Crystal record: Cs2ThI2Br4 (C2/m)

Cs2ThI2Br4 was modelled from Cs2ThI6 (P-3m1; itself a constructed crystal) by replacing 66.7% of the I by Br in an ordered pattern.

We optimised the atoms and lattice with plane-wave r2SCAN in our DFT code, keeping the symmetry. We then ran the hybrid HSE06 (VASP) on the result. For comparison we relaxed it with PBEsol (our DFT code).

Computing times, on virtual CPUs of a shared AMD EPYC server
Method | k-points | One run
r2SCAN (our DFT code) | 4×4×4 | 77 s on 1 CPU
PBEsol (our DFT code) | 4×4×4 | 42 s on 1 CPU
r2SCAN+D4 (our DFT code) | 4×4×4 | 50 s on 1 CPU
MGGAC (VASP) | 4×4×4 | not given
LC-ωPBE (our DFT code) | 2×2×2 | 1.7 min on 1 CPU
HSE06 (VASP) | 2×2×2 | not given
HSE06+BSE (VASP) | 3×3×4 | not given
One run is the wall time to compute the 9-atom cell from scratch, at fixed geometry with those k-points, plus any analysis of its bands, orbitals and charges, which differs between methods. The time of a method with +BSE in its name includes its semilocal bands and screening, but not the run whose gap it borrows.

Spin-orbit coupling is left out of the properties listed below, though the crystal holds I and Th. The formation energy's elemental references include the Br2 molecule and the I2 molecule.

The crystal is monoclinic (C2/m). Its primitive cell in POSCAR format:
Cs2ThI2Br4
1.0
8.3318 -0.1529 0.0604
-4.2983 7.1391 -0.0604
0.0472 -0.0272 6.6043
Br I Cs Th
4 2 2 1
Direct
0.3301 0.1789 0.7537
0.6699 0.8211 0.2463
0.8211 0.6699 0.7537
0.1789 0.3301 0.2463
0.8194 0.1806 0.759
0.1806 0.8194 0.241
0.6543 0.3457 0.256
0.3457 0.6543 0.744
0 0 0

Band gap (eV): r2SCAN gives 3.99, HSE06 gives 4.73, PBEsol gives 3.63
Formation energy (eV/atom): r2SCAN gives −2.086, PBEsol gives −1.855
Volume per atom (Å³): r2SCAN gives 43.16, PBEsol gives 40.75
Long-wavelength refractive index: r2SCAN gives 1.77, PBEsol gives 1.88

In r2SCAN the gap is nearly direct; the valence edge is mainly I p and Br p. LC-ωPBE typically makes a semiconductor's gap 4.5 eV too wide. The hybrid LC-ωPBE in our DFT code disagrees on the band gap, giving 9.79 eV.

At 0 K, r2SCAN finds no imaginary vibration at the zone centre, though PBEsol finds almost no stiffness against one strain.